Relaxed structures: I41/amd Sn(110) on I4/mcm CuAl2(110)

6 cells of Sn(110) on 4 of CuAl2(110), with [1-10] along [1-10]; the film is strained by +2.6% and +0.3% in the plane and −1.0% along its normal. The learned potential PET-MAD placed the film on the substrate, for up to three pairs of terminations. DFT then relaxed up to 6 Å on each side of the interface, with the rest of the substrate held and the rest of the film rigid, and the same atoms of each slab alone.

The interface (Al48Cu24Sn36), relaxed in r2SCAN+rVV10:
108
Lattice="0 8.4711 0 -9.5824 0 0 0 0 38.4" pbc="T T F"
Al -4.8 0.748 7.653
Al -0.008 0.748 7.653
Al -4.796 3.498 7.651
Al -0.005 3.498 7.651
Al -7.195 4.984 7.653
Al -2.404 4.984 7.653
Al -7.192 7.733 7.651
Al -2.401 7.733 7.651
Al -7.191 2.121 8.902
Al -2.4 2.121 8.902
Al -4.796 6.357 8.902
Al -0.004 6.357 8.902
Cu -8.388 0.005 9.787
Cu -5.993 0.005 9.79
Cu -3.597 0.005 9.787
Cu -1.202 0.005 9.79
Cu -8.389 4.24 9.79
Cu -5.992 4.241 9.787
Cu -3.598 4.24 9.79
Cu -1.201 4.241 9.787
Al -4.797 2.123 10.49
Al -0.006 2.123 10.49
Al -7.192 6.359 10.49
Al -2.401 6.359 10.49
Al -7.19 0.781 11.886
Al -2.399 0.781 11.886
Al -7.189 3.469 11.883
Al -2.398 3.469 11.883
Al -4.794 5.017 11.886
Al -0.003 5.017 11.886
Al -4.793 7.705 11.883
Al -0.002 7.705 11.883
Al -4.791 2.118 13.21
Al 0 2.118 13.21
Al -7.187 6.353 13.21
Al -2.396 6.353 13.21
Cu -8.386 0.002 13.996
Cu -1.199 0.002 13.99
Cu -8.386 4.242 13.984
Cu -5.992 4.229 13.994
Cu -3.595 4.231 13.992
Cu -1.196 4.241 13.985
Cu -5.991 8.468 13.988
Cu -3.596 8.468 13.986
Al -7.19 2.114 14.742
Al -2.394 2.117 14.723
Al -4.79 6.344 14.732
Al -0.004 6.359 14.747
Al -9.581 0.765 16.118
Al -4.802 0.761 16.085
Al -4.793 3.471 16.117
Al -0.002 3.469 16.086
Al -7.173 5.004 16.098
Al -2.414 4.999 16.09
Al -7.208 7.705 16.107
Al -2.377 7.709 16.096
Al -2.402 2.124 17.404
Al -4.797 6.326 17.423
Al -7.192 2.117 17.452
Al -0.007 6.391 17.45
Cu -8.392 4.259 18.169
Cu -1.205 4.255 18.16
Cu -5.989 8.452 18.19
Cu -3.597 8.46 18.15
Cu -8.391 0.029 18.274
Cu -1.206 0.033 18.267
Cu -5.995 4.218 18.259
Cu -3.599 4.217 18.265
Al -4.79 2.061 18.743
Al -7.188 6.354 18.727
Al -2.406 6.355 18.709
Al -0.014 2.194 18.761
Sn -3.074 0.028 20.707
Sn -7.833 4.237 20.726
Sn -4.776 4.244 20.747
Sn -1.644 4.186 20.728
Sn -9.566 0.082 20.751
Sn -6.53 8.435 20.754
Sn -6.048 2.227 22.728
Sn -2.878 2.241 22.738
Sn -4.448 6.537 22.666
Sn -1.228 6.473 22.692
Sn -9.225 2.269 22.764
Sn -7.652 6.433 22.791
Sn -3.261 4.513 24.742
Sn -8.049 0.208 24.78
Sn -4.83 0.242 24.777
Sn -1.616 0.214 24.754
Sn -0.078 4.45 24.788
Sn -6.418 4.454 24.781
Sn -7.507 2.426 26.774
Sn -4.313 2.426 26.774
Sn -1.119 2.426 26.774
Sn -9.104 6.662 26.774
Sn -5.91 6.662 26.774
Sn -2.716 6.662 26.774
Sn -6.703 0.31 28.879
Sn -3.509 0.31 28.879
Sn -0.315 0.31 28.879
Sn -8.3 4.546 28.879
Sn -5.106 4.546 28.879
Sn -1.912 4.546 28.879
Sn -9.091 2.422 30.821
Sn -5.897 2.422 30.821
Sn -2.703 2.422 30.821
Sn -7.494 6.658 30.821
Sn -4.3 6.658 30.821
Sn -1.106 6.658 30.821

The strained slab of I41/amd Sn(110) alone (Sn36), relaxed in r2SCAN+rVV10:
36
Lattice="0 8.4711 0 -9.5824 0 0 0 0 24" pbc="T T F"
Sn -7.737 4.2 6.907
Sn -4.545 4.198 6.905
Sn -1.349 4.196 6.904
Sn -9.336 8.43 6.905
Sn -6.141 8.432 6.909
Sn -2.949 8.432 6.907
Sn -9.27 2.252 8.821
Sn -6.075 2.254 8.824
Sn -2.882 2.254 8.822
Sn -7.68 6.489 8.825
Sn -4.484 6.487 8.824
Sn -1.29 6.487 8.822
Sn -7.917 0.176 10.981
Sn -4.723 0.176 10.98
Sn -1.528 0.175 10.979
Sn -9.511 4.411 10.979
Sn -6.317 4.411 10.98
Sn -3.122 4.411 10.98
Sn -7.599 2.428 13
Sn -4.405 2.428 13
Sn -1.211 2.428 13
Sn -9.196 6.664 13
Sn -6.002 6.664 13
Sn -2.808 6.664 13
Sn -6.795 0.312 15.106
Sn -3.601 0.312 15.106
Sn -0.407 0.312 15.106
Sn -8.392 4.548 15.106
Sn -5.198 4.548 15.106
Sn -2.004 4.548 15.106
Sn -9.183 2.424 17.047
Sn -5.989 2.424 17.047
Sn -2.795 2.424 17.047
Sn -7.586 6.66 17.047
Sn -4.392 6.66 17.047
Sn -1.198 6.66 17.047

The interface (Al48Cu24Sn36), relaxed in r2SCAN+rVV10:
108
Lattice="0 8.4711 0 -9.5824 0 0 0 0 38.4" pbc="T T F"
Al -4.795 2.121 7.682
Al -0.003 2.121 7.682
Al -7.19 6.357 7.682
Al -2.399 6.357 7.682
Cu -8.385 0.002 8.121
Cu -5.988 0 8.117
Cu -3.594 0.002 8.121
Cu -1.197 0 8.117
Cu -8.384 4.236 8.117
Cu -5.989 4.237 8.121
Cu -3.593 4.236 8.117
Cu -1.198 4.237 8.121
Al -7.187 2.119 8.831
Al -2.396 2.119 8.831
Al -4.792 6.355 8.831
Al 0 6.355 8.831
Al -4.792 0.754 10.223
Al -0.001 0.754 10.223
Al -4.793 3.489 10.222
Al -0.002 3.489 10.222
Al -7.188 4.99 10.223
Al -2.397 4.99 10.223
Al -7.188 7.725 10.222
Al -2.397 7.725 10.222
Al -7.186 2.118 11.557
Al -2.395 2.118 11.557
Al -4.791 6.354 11.557
Al 0 6.354 11.557
Cu -8.385 0 12.309
Cu -5.989 0 12.309
Cu -3.593 0 12.309
Cu -1.198 0 12.309
Cu -8.385 4.236 12.309
Cu -5.989 4.236 12.309
Cu -3.593 4.236 12.309
Cu -1.198 4.236 12.309
Al -4.791 2.118 13.079
Al 0 2.118 13.079
Al -7.187 6.353 13.079
Al -2.396 6.353 13.079
Al -7.176 0.772 14.418
Al -2.402 0.777 14.405
Al -7.194 3.455 14.409
Al -2.383 3.454 14.404
Al -4.782 5.009 14.41
Al -0.001 5.015 14.406
Al -9.576 7.692 14.404
Al -4.797 7.693 14.416
Al -9.57 2.126 15.785
Al -4.792 2.102 15.766
Al -2.396 6.347 15.793
Al -7.179 6.354 15.769
Cu -8.387 -0.001 16.512
Cu -1.194 0.006 16.482
Cu -8.378 4.247 16.517
Cu -5.979 4.225 16.512
Cu -3.586 4.215 16.506
Cu -1.194 4.235 16.516
Cu -3.587 8.466 16.514
Cu -5.988 8.46 16.559
Al -7.186 2.118 17.444
Al -2.406 2.109 17.382
Al -4.78 6.334 17.439
Al -9.568 6.361 17.38
Al -0.04 0.713 18.608
Al -4.764 3.482 18.612
Al -9.576 3.654 18.645
Al -7.145 4.877 18.619
Al -2.411 4.892 18.64
Al -7.236 7.83 18.644
Al -2.335 7.788 18.598
Al -4.762 0.593 18.655
Sn -1.977 2.249 20.323
Sn -0.372 6.421 20.333
Sn -7.985 2.124 20.445
Sn -4.012 6.454 20.428
Sn -5.024 2.012 21.046
Sn -6.943 6.33 20.968
Sn -9.415 0.14 22.609
Sn -2.982 0.054 22.65
Sn -1.327 4.372 22.577
Sn -7.864 4.203 22.832
Sn -4.418 4.362 22.77
Sn -6.286 0.006 22.944
Sn -3.559 2.212 24.707
Sn -0.433 2.253 24.668
Sn -8.452 6.504 24.68
Sn -1.972 6.455 24.695
Sn -6.763 2.253 24.784
Sn -5.143 6.45 24.766
Sn -7.676 0.146 26.757
Sn -4.482 0.146 26.757
Sn -1.288 0.146 26.757
Sn -9.274 4.381 26.757
Sn -6.079 4.381 26.757
Sn -2.885 4.381 26.757
Sn -8.47 2.265 28.863
Sn -5.275 2.265 28.863
Sn -2.081 2.265 28.863
Sn -6.872 6.501 28.863
Sn -3.678 6.501 28.863
Sn -0.484 6.501 28.863
Sn -9.261 0.142 30.805
Sn -6.067 0.142 30.805
Sn -2.873 0.142 30.805
Sn -7.664 4.378 30.805
Sn -4.47 4.378 30.805
Sn -1.275 4.378 30.805
